Relaxed structures from a DFT study of a Si dangling bond (backed by three Si, a centre of the Pb family) near the interface of SiO2 on Si0.75Ge0.25(110) strained to Si

They can include metastable forms and reference structures, such as a clean host or a free molecule. Learned potentials proposed many of the starting structures, and made any amorphous part.

A reaction's end (ClGe24H6O73Si128, net moment 1 μB), relaxed in r2SCAN:
232
Lattice="10.8886 0 0 0 11.5491 0 -0.1192 0.8476 31.2664" pbc="T T T"
Si 1.509 4.104 0.541
Si 1.492 0.327 0.608
Si 7.935 2.166 0.631
Si 7.975 6.084 0.628
Si 2.865 6.044 0.67
Si 1.463 7.907 0.65
Si 2.728 9.888 0.695
Si 2.897 2.208 0.767
Si 6.688 4.142 0.831
Si 6.72 8.041 0.839
Si 8.079 9.943 0.8
Si 6.636 0.221 0.851
Si 9.501 2.208 2.448
Si 0.01 0.309 2.498
Si 0.024 4.127 2.45
Si 9.502 6.031 2.46
Ge 0.022 7.957 2.57
Si 9.547 9.93 2.612
Si 4.031 6.055 2.704
Si 3.992 9.91 2.683
Si 5.349 0.254 2.776
Si 4.046 2.187 2.781
Ge 5.404 4.129 2.801
Ge 5.4 8.001 2.786
Si 1.245 0.276 4.532
Si 8.164 2.2 4.454
Si 1.292 4.165 4.48
Si 8.204 6.049 4.485
Si 6.789 0.295 4.607
Ge 2.618 2.205 4.64
Si 6.859 4.135 4.647
Si 2.673 6.053 4.596
Si 1.306 7.949 4.606
Ge 2.65 9.907 4.625
Ge 8.189 9.91 4.592
Si 6.829 7.952 4.662
Si 5.463 0.263 6.549
Si 10.856 0.251 6.496
Ge 9.473 2.175 6.466
Si 5.475 4.15 6.545
Ge -0.015 4.156 6.48
Si 4.087 6.049 6.496
Si 9.502 6.093 6.454
Si -0.022 7.985 6.542
Ge 4.082 2.213 6.583
Si 5.44 7.978 6.56
Si 4.087 9.904 6.551
Si 9.518 9.896 6.569
Ge 8.13 6.067 8.411
Ge 1.35 0.274 8.457
Si 6.799 0.272 8.476
Si 2.708 2.226 8.524
Si 8.134 2.195 8.454
Si 1.341 4.112 8.46
Si 6.783 4.106 8.479
Ge 2.722 6.056 8.464
Si 1.342 8.002 8.467
Si 6.758 8.012 8.511
Si 2.743 9.88 8.488
Si 8.154 9.904 8.488
Si 9.495 2.192 10.38
Si -0.005 4.092 10.386
Ge 5.426 4.128 10.444
Si 4.089 6.089 10.417
Ge 9.549 6.067 10.386
Si 0.023 8.025 10.423
Si 9.518 9.909 10.408
Si -0.025 11.826 10.424
Ge 5.415 11.822 10.43
Si 4.021 2.208 10.459
Si 5.438 7.994 10.462
Si 4.047 9.87 10.451
Si 8.141 2.197 12.312
Si 1.333 4.11 12.319
Ge 2.697 6.068 12.343
Si 1.36 11.809 12.34
Si 2.691 2.195 12.396
Si 6.786 4.097 12.4
Ge 8.136 6.061 12.37
Si 1.333 8.024 12.386
Si 6.75 8.001 12.419
Si 2.725 9.906 12.401
Ge 8.164 9.907 12.383
Si 6.772 11.849 12.393
Ge 9.543 2.219 14.233
Si 0.008 4.171 14.243
Si 4.05 2.192 14.322
Si 5.435 4.081 14.326
Ge 4.116 6.078 14.329
Si 9.544 6.086 14.281
Si 0.008 7.982 14.332
Ge 0.029 11.775 14.32
Si 5.415 11.837 14.319
Si 5.443 8.042 14.384
Si 4.044 9.924 14.377
Si 9.51 9.854 14.358
Si 1.433 4.156 16.102
Si 6.806 4.111 16.222
Ge 8.122 6.079 16.187
Si 6.821 11.801 16.196
Ge 8.234 2.191 16.255
Si 2.75 6.044 16.268
Si 8.121 9.882 16.253
Si 1.34 11.807 16.319
Si 2.701 2.176 16.399
Ge 1.323 7.976 16.356
Si 6.7 8.017 16.384
Si 2.732 9.917 16.367
H 1.941 2.388 17.795
Si 0.204 4.22 18.049
Si 4.339 2.151 18.116
Si 9.544 5.964 18.06
Si 5.554 11.727 18.149
Si 9.699 2.338 18.164
Si 5.532 4.142 18.183
Si 4.05 5.962 18.217
Si 9.427 9.965 18.188
Si 10.701 7.989 18.256
Si -0.029 11.807 18.259
Si 5.289 7.933 18.37
Si 4.017 9.974 18.377
O 8.667 2.776 19.376
O 8.632 5.536 19.372
O 1.034 4.385 19.48
O 6.513 11.687 19.484
O 6.427 4.139 19.574
O 3.177 5.899 19.609
O 8.574 10.059 19.605
O 0.852 11.572 19.629
O 6.096 7.668 19.804
O 3.144 10.281 19.75
Si 8.002 4.149 19.935
Cl 3.427 2.076 19.979
Si 1.926 5.329 20.455
Si 0.322 7.952 20.54
Si 7.457 10.836 20.475
Si 1.801 10.677 20.591
O 1.073 6.586 21.005
O 1.113 9.28 21.028
H 9.885 7.967 21.188
Si 6.101 8.186 21.333
O 6.644 9.711 21.308
O 8.292 4.131 21.497
O 8.077 11.894 21.527
O 2.422 4.51 21.747
O 4.619 8.211 22.004
O 2 11.505 21.958
O 6.982 7.213 22.305
O 4.914 4.023 22.603
O 3.087 2.134 22.791
Si 3.322 3.732 22.815
Si 7.661 0.852 23.008
O 6.568 2.034 22.984
Si 8.726 4.611 22.957
O 9.187 6.173 23.021
Si 2.06 0.971 23.217
O 9.963 3.73 23.481
Si 8.099 7.286 23.494
O 0.653 1.65 23.64
Si 6.061 3.437 23.601
Si 4.437 8.329 23.612
O 8.402 8.884 23.663
O 8.973 1.308 23.804
O 7.358 4.388 23.817
O 6.978 11.179 23.783
O 3.185 9.258 23.987
Si 10.181 2.291 24.194
O 4.138 6.856 24.237
O 5.808 8.93 24.246
O 2.931 4.158 24.339
Si 7.208 9.729 24.411
O 2.608 11.733 24.52
H 0.346 9.106 24.846
O 0.747 9.978 24.854
Si 2.34 10.209 24.993
O 5.338 3.288 25.055
O 7.835 6.86 25.057
Si 3.909 3.834 25.6
O 10.125 2.528 25.803
Si 3.644 6.705 25.778
O 2.04 6.971 25.881
O 7.568 9.944 25.973
O 10.313 7.155 26.111
O 9.083 4.886 26.338
Si 8.829 6.483 26.283
O 4.05 5.255 26.376
H 6.67 0.739 26.49
O 3.267 2.703 26.542
O 2.832 9.979 26.525
O 4.413 7.863 26.591
Si 0.82 7.03 26.937
Si 9.462 3.441 26.962
Si 6.75 10.919 26.996
O 5.278 10.322 27.191
Si 4.072 9.281 27.292
O 8.119 2.806 27.619
O 8.165 7.048 27.64
O 1.377 1.307 27.789
O 0.881 5.739 27.878
O 1 8.288 27.919
Si 2.649 2.281 27.959
O 10.467 3.579 28.228
O 7.466 10.896 28.448
O 9.861 12.039 28.538
O 2.167 3.619 28.743
O 9.669 9.437 28.708
Si 0.787 4.457 28.832
O 3.738 1.483 28.857
O 7.385 4.963 28.923
O 3.858 8.889 28.852
Si 7.449 3.364 28.986
Si 7.442 6.561 28.992
Si 0.534 12.128 28.956
O 5.925 2.853 29.071
O 5.937 7.163 29.081
Si 0.341 9.186 29.068
O 1.102 10.617 29.129
Si 8.925 10.827 29.086
Si 4.776 7.996 29.85
Si 4.804 2.07 29.919
O 8.304 2.915 30.302
O 8.333 6.988 30.292
O 0.655 1.338 30.386
O 0.542 4.88 30.375
O 0.454 8.529 30.539
O 3.796 6.982 30.653
O 8.863 10.924 30.695
O 5.528 0.912 30.783
H 3.556 10.751 30.823
O 4.007 3.06 30.92
O 5.518 9.012 30.863
H 5.596 5.036 30.979

A reaction's end (ClGe24H5O73Si128), relaxed in r2SCAN:
231
Lattice="10.8886 0 0 0 11.5491 0 -0.1192 0.8476 31.2664" pbc="T T T"
Si 1.509 4.103 0.542
Si 1.494 0.327 0.612
Si 7.937 2.165 0.63
Si 7.975 6.083 0.629
Si 2.865 6.043 0.672
Si 1.464 7.906 0.651
Si 2.729 9.887 0.697
Si 2.9 2.209 0.767
Si 6.689 4.14 0.832
Si 6.72 8.04 0.841
Si 8.08 9.941 0.802
Si 6.637 0.22 0.851
Si 9.502 2.206 2.449
Si 0.011 0.307 2.501
Si 0.024 4.125 2.454
Si 9.502 6.029 2.461
Ge 0.023 7.955 2.571
Si 9.547 9.928 2.614
Si 4.032 6.052 2.706
Si 3.993 9.909 2.686
Si 5.351 0.252 2.777
Si 4.048 2.185 2.78
Ge 5.405 4.127 2.803
Ge 5.4 7.998 2.789
Si 1.245 0.273 4.536
Si 8.166 2.196 4.458
Si 1.291 4.162 4.486
Si 8.206 6.046 4.487
Si 6.791 0.292 4.609
Ge 2.618 2.202 4.638
Si 6.861 4.132 4.65
Si 2.674 6.049 4.598
Si 1.306 7.946 4.607
Ge 2.651 9.904 4.628
Ge 8.19 9.906 4.594
Si 6.83 7.949 4.665
Si 10.857 0.246 6.502
Ge 9.473 2.172 6.471
Si 5.476 4.145 6.547
Ge -0.014 4.152 6.49
Si 4.087 6.044 6.499
Si 9.502 6.089 6.458
Si -0.02 7.981 6.545
Si 5.464 0.259 6.551
Ge 4.082 2.209 6.579
Si 5.44 7.973 6.564
Si 4.088 9.901 6.554
Si 9.518 9.891 6.571
Ge 8.13 6.063 8.415
Ge 1.351 0.268 8.464
Si 6.799 0.266 8.478
Si 2.708 2.221 8.517
Si 8.133 2.19 8.459
Si 1.341 4.108 8.475
Si 6.782 4.103 8.482
Ge 2.724 6.05 8.468
Si 1.345 7.996 8.47
Si 6.755 8.006 8.517
Si 2.745 9.875 8.492
Si 8.153 9.898 8.489
Si 4.021 2.201 10.446
Si 9.496 2.188 10.386
Si -0.005 4.087 10.405
Ge 5.426 4.124 10.447
Si 4.086 6.084 10.424
Ge 9.551 6.063 10.389
Si 0.027 8.018 10.425
Si 9.521 9.898 10.405
Si -0.028 11.819 10.433
Ge 5.416 11.815 10.432
Si 5.438 7.986 10.472
Si 4.045 9.864 10.459
Si 8.144 2.192 12.317
Si 1.326 4.101 12.35
Ge 2.687 6.061 12.348
Si 2.686 2.187 12.369
Si 6.794 4.096 12.401
Ge 8.147 6.054 12.377
Si 1.323 8.018 12.398
Si 6.753 7.991 12.43
Si 2.717 9.901 12.407
Ge 8.174 9.896 12.38
Si 1.351 11.804 12.355
Si 6.788 11.832 12.387
Ge 9.535 2.215 14.249
Si 4.073 2.172 14.263
Si 5.437 4.077 14.318
Si 0.022 4.151 14.304
Ge 4.103 6.065 14.333
Si 9.547 6.068 14.298
Si -0.007 7.979 14.347
Si 5.429 11.821 14.304
Si 5.428 8.031 14.387
Si 4.037 9.919 14.38
Si 9.502 9.857 14.367
Ge 0.028 11.778 14.353
Si 2.787 2.165 16.208
Si 1.466 4.1 16.172
Si 6.776 4.102 16.238
Ge 8.096 6.074 16.185
Si 8.09 9.885 16.248
Si 6.787 11.81 16.219
Ge 8.218 2.189 16.268
Si 2.734 6.036 16.273
Si 1.363 11.846 16.349
Ge 1.31 7.974 16.37
Si 6.679 8.014 16.387
Si 2.719 9.92 16.372
Si 4.226 2.17 18.069
Si 0.18 4.207 18.084
Si 9.519 5.955 18.051
Si 9.673 2.328 18.186
Si 5.483 4.13 18.198
Si 4.025 5.972 18.223
Si 9.406 9.966 18.167
Si 5.492 11.758 18.168
Si 10.68 7.984 18.274
Si -0.043 11.806 18.27
Si 5.275 7.936 18.379
Si 3.994 9.972 18.384
O 8.595 5.511 19.35
O 8.632 2.755 19.395
O 0.949 4.408 19.54
O 6.447 11.735 19.51
O 6.389 4.105 19.583
O 3.11 5.916 19.59
O 8.528 10.105 19.564
O 3.101 10.278 19.747
O 0.772 11.523 19.668
Cl 3.024 2.126 19.76
O 6.092 7.671 19.807
Si 7.967 4.134 19.936
Si 1.89 5.342 20.475
Si 7.423 10.867 20.46
Si 0.295 7.95 20.566
Si 1.768 10.659 20.608
O 1.044 6.59 21.053
O 1.101 9.262 21.07
H 9.849 7.979 21.196
Si 6.099 8.199 21.332
O 6.633 9.728 21.297
O 8.265 4.145 21.497
O 8.067 11.908 21.514
O 2.438 4.52 21.743
O 4.618 8.224 22.005
O 1.989 11.502 21.96
O 6.982 7.229 22.304
O 4.927 4.024 22.599
O 3.105 2.129 22.736
Si 3.334 3.727 22.8
Si 7.673 0.857 23.003
O 6.583 2.042 22.994
Si 8.721 4.619 22.952
O 9.184 6.18 23.018
Si 2.074 0.983 23.205
O 9.962 3.734 23.462
Si 8.1 7.295 23.493
O 0.678 1.679 23.639
Si 6.07 3.442 23.606
Si 4.438 8.34 23.613
O 8.407 8.892 23.663
O 8.999 1.301 23.784
O 7.362 4.397 23.827
O 6.991 11.185 23.781
O 3.189 9.272 23.99
Si 10.193 2.3 24.183
O 4.136 6.865 24.233
O 5.811 8.94 24.247
O 2.933 4.133 24.327
Si 7.214 9.736 24.412
O 2.63 11.753 24.512
H 0.349 9.144 24.845
O 0.756 10.013 24.852
Si 2.351 10.232 24.992
O 5.342 3.291 25.057
O 7.834 6.869 25.056
Si 3.908 3.83 25.595
O 10.123 2.539 25.791
Si 3.637 6.71 25.772
O 2.033 6.972 25.873
O 7.573 9.95 25.973
O 10.309 7.164 26.114
O 9.082 4.894 26.335
Si 8.826 6.49 26.283
O 4.04 5.257 26.363
H 6.67 0.741 26.495
O 3.269 2.703 26.542
O 2.838 9.996 26.525
O 4.404 7.865 26.59
Si 0.818 7.036 26.936
Si 9.463 3.447 26.956
Si 6.755 10.92 26.999
O 5.285 10.318 27.193
Si 4.071 9.286 27.293
O 8.122 2.81 27.616
O 8.16 7.052 27.64
O 1.376 1.312 27.791
O 0.881 5.749 27.882
O 1.006 8.298 27.913
Si 2.65 2.285 27.96
O 10.47 3.585 28.22
O 7.469 10.897 28.451
O 9.863 12.041 28.542
O 2.169 3.626 28.74
O 9.675 9.439 28.708
Si 0.788 4.462 28.831
O 3.738 1.485 28.857
O 7.385 4.964 28.922
O 3.857 8.892 28.853
Si 7.451 3.365 28.984
Si 7.439 6.563 28.993
Si 0.535 12.131 28.959
O 5.928 2.851 29.07
O 5.934 7.163 29.081
Si 0.347 9.19 29.067
O 1.105 10.622 29.131
Si 8.928 10.827 29.089
Si 4.806 2.071 29.919
Si 4.774 7.997 29.851
O 8.307 2.917 30.301
O 8.331 6.989 30.292
O 0.656 1.341 30.389
O 0.542 4.878 30.376
O 0.461 8.528 30.536
O 3.794 6.983 30.653
O 8.867 10.921 30.697
O 5.529 0.912 30.783
H 3.557 10.751 30.826
O 4.009 3.062 30.919
O 5.518 9.011 30.865
H 5.597 5.036 30.98

A reaction's end (ClGe24H6O73Si128, net moment 1 μB), relaxed in HSE06:
232
Lattice="10.8886 0 0 0 11.5491 0 -0.1192 0.8476 31.2664" pbc="T T T"
Si 1.5 0.324 0.637
Si 1.51 4.099 0.555
Si 7.972 6.085 0.642
Si 7.937 2.171 0.655
Si 2.864 6.042 0.682
Si 1.468 7.906 0.666
Si 2.732 9.886 0.723
Si 2.901 2.208 0.786
Si 8.068 9.945 0.811
Si 6.633 0.228 0.868
Si 6.69 4.143 0.852
Si 6.716 8.04 0.855
Si 0.006 0.308 2.514
Si 9.502 2.208 2.467
Si 0.021 4.127 2.461
Si 9.5 6.029 2.47
Ge 0.019 7.955 2.581
Si 9.545 9.931 2.617
Si 4.029 6.053 2.716
Si 3.994 9.911 2.705
Si 5.349 0.254 2.793
Si 4.053 2.187 2.792
Ge 5.407 4.131 2.822
Ge 5.396 7.998 2.804
Si 1.24 0.274 4.544
Si 8.165 2.198 4.468
Si 1.289 4.167 4.489
Si 8.207 6.048 4.494
Si 6.792 0.294 4.619
Ge 2.613 2.204 4.64
Si 2.672 6.051 4.605
Si 1.305 7.947 4.616
Ge 2.648 9.907 4.643
Ge 8.19 9.908 4.598
Si 6.866 4.135 4.664
Si 6.831 7.948 4.676
Si 10.855 0.246 6.509
Ge 9.473 2.173 6.478
Ge -0.015 4.156 6.493
Si 4.089 6.046 6.5
Si 9.504 6.095 6.458
Si -0.019 7.984 6.549
Si 5.466 0.261 6.557
Ge 4.085 2.212 6.575
Si 5.477 4.149 6.553
Si 5.439 7.975 6.569
Si 4.091 9.903 6.562
Si 9.519 9.891 6.574
Ge 8.129 6.068 8.411
Ge 1.353 0.27 8.467
Si 6.803 0.269 8.48
Si 2.708 2.225 8.507
Si 8.133 2.193 8.462
Si 1.342 4.109 8.476
Si 6.785 4.105 8.485
Ge 2.725 6.054 8.468
Si 1.347 8.001 8.47
Si 6.754 8.011 8.519
Si 2.748 9.877 8.496
Si 8.152 9.9 8.486
Si 4.023 2.205 10.426
Si 9.494 2.19 10.387
Si -0.006 4.087 10.402
Ge 5.429 4.126 10.448
Si 4.09 6.087 10.42
Ge 9.554 6.067 10.381
Si 0.028 8.025 10.421
Si 9.521 9.902 10.398
Si -0.031 11.822 10.432
Ge 5.419 11.819 10.432
Si 5.439 7.99 10.473
Si 4.049 9.867 10.459
Si 2.686 2.188 12.335
Si 8.143 2.195 12.316
Si 1.326 4.1 12.341
Ge 2.686 6.063 12.339
Si 1.351 11.808 12.347
Si 6.792 4.097 12.405
Ge 8.148 6.056 12.367
Si 1.333 8.027 12.384
Si 6.754 7.995 12.427
Si 2.72 9.909 12.4
Ge 8.174 9.901 12.372
Si 6.786 11.837 12.393
Si 4.06 2.173 14.228
Ge 9.535 2.219 14.248
Si 5.431 4.074 14.318
Si 0.026 4.156 14.297
Ge 4.104 6.068 14.322
Si 9.565 6.08 14.273
Si 0.01 7.984 14.327
Si 9.515 9.85 14.347
Ge 0.032 11.78 14.349
Si 5.424 11.828 14.308
Si 5.424 8.038 14.378
Si 4.037 9.926 14.37
Ge 8.103 6.095 16.142
Si 2.776 2.167 16.161
Si 1.473 4.109 16.163
Si 6.79 4.125 16.222
Si 8.095 9.871 16.213
Si 6.794 11.792 16.218
Ge 8.206 2.19 16.262
Si 2.736 6.045 16.263
Si 1.367 11.845 16.348
Ge 1.305 7.978 16.363
Si 6.67 8.019 16.376
Si 2.718 9.922 16.358
Si 4.43 2.185 17.767
Si 9.508 5.966 18.018
Si 0.172 4.226 18.062
Si 9.388 9.96 18.14
Si 9.679 2.333 18.166
Si 5.509 4.165 18.176
Si 4.02 5.977 18.214
Si 5.496 11.733 18.162
Si 10.674 7.987 18.272
Si -0.061 11.792 18.251
Si 5.262 7.945 18.377
Si 3.969 9.978 18.379
O 8.584 5.508 19.309
O 8.654 2.759 19.387
O 0.898 4.466 19.537
O 8.507 10.122 19.531
O 6.416 11.732 19.522
O 6.397 4.09 19.564
O 3.108 5.896 19.578
O 3.062 10.298 19.728
O 0.685 11.454 19.678
Cl 2.582 2.107 19.768
O 6.074 7.68 19.805
Si 7.974 4.134 19.91
Si 7.415 10.868 20.449
H 1.52 2.249 20.502
Si 1.883 5.357 20.468
Si 0.294 7.945 20.568
Si 1.733 10.644 20.607
O 1.064 6.605 21.066
O 1.107 9.242 21.089
H 9.848 7.967 21.193
Si 6.102 8.201 21.331
O 6.645 9.722 21.29
O 8.274 4.161 21.47
O 8.06 11.906 21.505
O 2.418 4.501 21.724
O 4.627 8.23 22.012
O 1.938 11.504 21.956
O 6.984 7.233 22.303
O 4.903 3.995 22.58
O 3.065 2.12 22.729
Si 3.313 3.715 22.791
Si 8.703 4.616 22.934
Si 7.662 0.845 22.994
O 6.575 2.03 22.989
O 9.172 6.172 23.017
Si 2.043 0.971 23.209
O 9.929 3.719 23.454
Si 8.096 7.29 23.497
O 0.651 1.675 23.639
Si 6.051 3.43 23.587
Si 4.445 8.343 23.618
O 8.408 8.883 23.666
O 8.982 1.286 23.784
O 7.334 4.397 23.79
O 6.981 11.172 23.765
O 3.209 9.288 23.991
Si 10.165 2.294 24.186
O 4.117 6.875 24.234
O 2.924 4.127 24.315
O 5.821 8.924 24.253
Si 7.217 9.731 24.408
O 2.611 11.75 24.51
H 0.379 9.116 24.838
O 0.771 9.988 24.864
O 5.328 3.285 25.038
Si 2.361 10.228 24.999
O 7.842 6.863 25.059
Si 3.899 3.827 25.582
O 10.097 2.54 25.79
Si 3.627 6.709 25.772
O 2.025 6.966 25.888
O 7.583 9.963 25.961
O 10.307 7.149 26.137
O 9.066 4.889 26.344
O 4.036 5.253 26.343
Si 8.821 6.484 26.295
H 6.654 0.74 26.489
O 3.263 2.706 26.535
O 2.863 10 26.524
O 4.397 7.856 26.594
Si 9.458 3.45 26.965
Si 0.816 7.038 26.955
Si 6.763 10.921 26.994
O 5.307 10.296 27.199
Si 4.085 9.278 27.297
O 8.131 2.813 27.648
O 8.151 7.046 27.649
O 1.393 1.311 27.816
O 0.888 5.767 27.915
O 1 8.308 27.918
Si 2.661 2.292 27.961
O 10.485 3.597 28.208
O 7.493 10.909 28.433
O 9.882 12.042 28.567
O 2.178 3.635 28.729
O 9.684 9.447 28.732
Si 0.797 4.465 28.838
O 3.761 1.509 28.851
O 7.395 4.967 28.944
O 3.872 8.887 28.855
Si 7.463 3.372 29.014
Si 7.439 6.563 29.008
Si 0.553 12.129 28.982
O 5.941 2.864 29.102
O 5.933 7.154 29.097
Si 0.355 9.195 29.082
O 1.118 10.621 29.147
Si 8.936 10.835 29.099
Si 4.81 2.085 29.934
Si 4.776 7.992 29.862
O 8.314 2.931 30.331
O 8.325 6.992 30.307
O 0.675 1.33 30.411
O 0.554 4.86 30.386
O 0.476 8.533 30.546
O 3.789 6.988 30.663
O 8.84 10.926 30.702
O 5.522 0.928 30.803
O 3.996 3.065 30.926
O 5.519 9.001 30.876
H 3.562 10.752 30.854
H 5.596 5.032 31.002

A reaction's end (ClGe24H6O73Si128, net moment 1 μB), relaxed in HSE06:
232
Lattice="10.8886 0 0 0 11.5491 0 -0.1192 0.8476 31.2664" pbc="T T T"
Si 1.511 4.096 0.547
Si 1.499 0.323 0.632
Si 7.934 2.171 0.65
Si 7.969 6.082 0.624
Si 2.863 6.043 0.673
Si 1.466 7.905 0.663
Si 2.729 9.884 0.723
Si 2.902 2.206 0.783
Si 6.684 4.143 0.844
Si 6.714 8.038 0.844
Si 8.068 9.943 0.804
Si 6.633 0.226 0.868
Si 0.001 0.308 2.509
Si 9.496 2.209 2.464
Si 0.018 4.127 2.455
Si 9.492 6.026 2.462
Ge 0.012 7.953 2.577
Si 9.54 9.929 2.614
Si 4.023 6.051 2.712
Si 3.989 9.909 2.705
Si 5.345 0.252 2.792
Si 4.048 2.185 2.793
Ge 5.402 4.13 2.817
Ge 5.393 7.996 2.795
Si 1.231 0.273 4.542
Si 8.156 2.198 4.466
Si 1.28 4.167 4.487
Si 8.199 6.047 4.489
Si 6.783 0.293 4.619
Ge 2.605 2.203 4.643
Si 2.664 6.05 4.603
Si 1.295 7.945 4.615
Ge 2.639 9.905 4.642
Ge 8.181 9.906 4.595
Si 6.856 4.134 4.664
Si 6.822 7.946 4.672
Si 10.843 0.245 6.507
Ge 9.46 2.172 6.478
Ge 10.862 4.155 6.491
Si 4.075 6.045 6.504
Si 9.491 6.093 6.459
Si 5.452 0.259 6.557
Ge 4.07 2.211 6.584
Si 5.464 4.148 6.554
Si 5.427 7.974 6.567
Si 10.857 7.982 6.55
Si 4.077 9.901 6.565
Si 9.506 9.89 6.574
Ge 8.113 6.066 8.412
Ge 1.335 0.269 8.468
Si 6.785 0.267 8.482
Si 2.692 2.224 8.52
Si 8.116 2.192 8.463
Si 1.325 4.109 8.478
Si 6.766 4.104 8.489
Ge 2.709 6.053 8.476
Si 1.329 8 8.476
Si 6.737 8.01 8.52
Si 2.731 9.876 8.499
Si 8.137 9.899 8.487
Si 4.004 2.204 10.446
Si 9.474 2.19 10.389
Si -0.025 4.086 10.404
Si 4.067 6.089 10.437
Ge 9.533 6.066 10.387
Si 0.006 8.024 10.426
Si 9.5 9.901 10.403
Ge 5.396 11.816 10.433
Si 10.839 11.822 10.433
Ge 5.409 4.127 10.454
Si 5.418 7.989 10.473
Si 4.025 9.863 10.467
Si 8.117 2.197 12.319
Si 1.307 4.101 12.343
Si 1.334 11.808 12.348
Si 2.667 2.19 12.362
Si 6.771 4.102 12.413
Ge 2.661 6.067 12.362
Ge 8.124 6.06 12.374
Si 1.294 8.023 12.4
Si 6.723 7.992 12.431
Si 2.691 9.899 12.409
Ge 8.148 9.898 12.377
Si 6.764 11.836 12.392
Si 4.048 2.18 14.258
Ge 9.519 2.224 14.255
Si 5.402 4.09 14.321
Si 0.003 4.161 14.291
Si 9.531 6.071 14.287
Ge 0.014 11.785 14.343
Si 5.382 11.815 14.291
Ge 4.055 6.071 14.371
Si -0.029 7.985 14.352
Si 5.402 8.03 14.39
Si 4 9.911 14.386
Si 9.488 9.866 14.353
Si 2.755 2.178 16.19
Ge 8.09 2.189 16.199
Si 1.409 4.095 16.173
Ge 8.104 6.067 16.186
Si 8.08 9.896 16.224
Si 6.732 11.786 16.206
Si 6.724 4.131 16.252
Si 2.683 6.036 16.33
Si 1.345 11.855 16.333
Ge 1.272 7.982 16.388
Si 6.701 8.018 16.358
Si 2.69 9.926 16.383
Si 4.181 2.183 18.055
Si 9.508 5.951 18.077
Si 0.243 4.246 18.165
Si 5.421 4.151 18.213
Si 9.375 9.988 18.151
Si 5.457 11.777 18.164
Si 4.038 6.042 18.254
Si 5.322 7.97 18.333
Si 10.652 8.002 18.303
Si -0.033 11.797 18.259
Si 4.002 9.968 18.374
Si 10.09 2.356 19.047
O 8.493 2.811 19.13
O 8.516 5.54 19.333
O 1.255 4.652 19.392
O 8.492 10.137 19.536
O 6.398 11.74 19.511
O 6.317 4.126 19.604
O 0.868 11.356 19.557
Cl 2.938 2.103 19.708
O 3.303 6.145 19.728
O 6.112 7.712 19.773
O 3.191 10.209 19.796
Si 7.905 4.138 19.87
Si 7.391 10.881 20.446
H 10.586 2.279 20.452
Si 2.044 5.494 20.502
Si 0.312 7.975 20.599
Si 1.832 10.614 20.601
O 1.082 6.636 21.097
O 1.147 9.253 21.119
H 9.872 8.006 21.237
Si 6.113 8.201 21.308
O 6.635 9.733 21.294
O 8.338 4.049 21.407
O 8.045 11.926 21.49
O 2.507 4.582 21.737
O 1.992 11.524 21.917
O 4.645 8.204 22.002
O 7.007 7.224 22.261
O 4.945 3.985 22.59
O 3.067 2.151 22.691
Si 3.351 3.733 22.791
Si 8.739 4.569 22.87
O 9.184 6.133 22.937
Si 7.676 0.827 22.999
O 6.569 1.99 23.031
Si 2.073 0.984 23.175
O 9.967 3.701 23.43
Si 8.123 7.252 23.451
O 0.676 1.648 23.646
Si 6.08 3.413 23.598
Si 4.472 8.324 23.607
O 8.445 8.843 23.645
O 7.377 4.367 23.737
O 9.005 1.276 23.767
O 7.03 11.132 23.761
O 3.25 9.287 23.98
Si 10.191 2.278 24.172
O 4.125 6.862 24.228
O 5.858 8.886 24.237
O 2.961 4.121 24.321
Si 7.256 9.687 24.395
O 2.668 11.761 24.467
H 0.418 9.14 24.787
O 0.81 10.012 24.821
O 7.872 6.818 25.012
Si 2.4 10.246 24.968
O 5.373 3.31 25.06
Si 3.93 3.831 25.592
O 10.105 2.528 25.777
Si 3.632 6.707 25.767
O 2.03 6.959 25.88
O 7.612 9.915 25.953
O 10.311 7.138 26.13
O 9.076 4.873 26.339
Si 8.828 6.465 26.273
O 4.046 5.257 26.354
H 6.705 12.259 26.443
O 3.295 2.703 26.539
O 2.881 10.018 26.503
O 4.399 7.861 26.58
Si 0.821 7.033 26.946
Si 9.469 3.434 26.956
Si 6.793 10.897 26.966
O 5.327 10.294 27.172
Si 4.096 9.287 27.277
O 8.142 2.803 27.645
O 8.136 7.031 27.617
O 1.403 1.31 27.808
O 0.892 5.765 27.912
O 1.007 8.306 27.905
Si 2.673 2.29 27.957
O 10.498 3.585 28.198
O 7.506 10.899 28.415
O 9.892 12.037 28.561
O 2.188 3.633 28.723
O 9.693 9.442 28.729
Si 0.804 4.46 28.829
O 3.882 8.9 28.838
O 3.763 1.5 28.856
O 7.389 4.96 28.932
Si 7.467 3.365 29.007
Si 7.433 6.557 28.986
Si 0.564 12.126 28.972
O 5.947 2.852 29.1
O 5.929 7.151 29.083
Si 0.365 9.191 29.072
O 1.128 10.617 29.138
Si 8.944 10.83 29.092
Si 4.776 7.997 29.847
Si 4.814 2.078 29.934
O 8.317 2.933 30.328
O 8.319 6.987 30.287
O 0.681 1.327 30.404
O 0.557 4.852 30.378
O 0.484 8.53 30.538
O 3.784 6.999 30.651
O 8.838 10.926 30.694
O 5.523 0.92 30.805
O 4.001 3.059 30.929
O 5.522 9.002 30.864
H 3.561 10.747 30.856
H 5.587 5.03 30.997
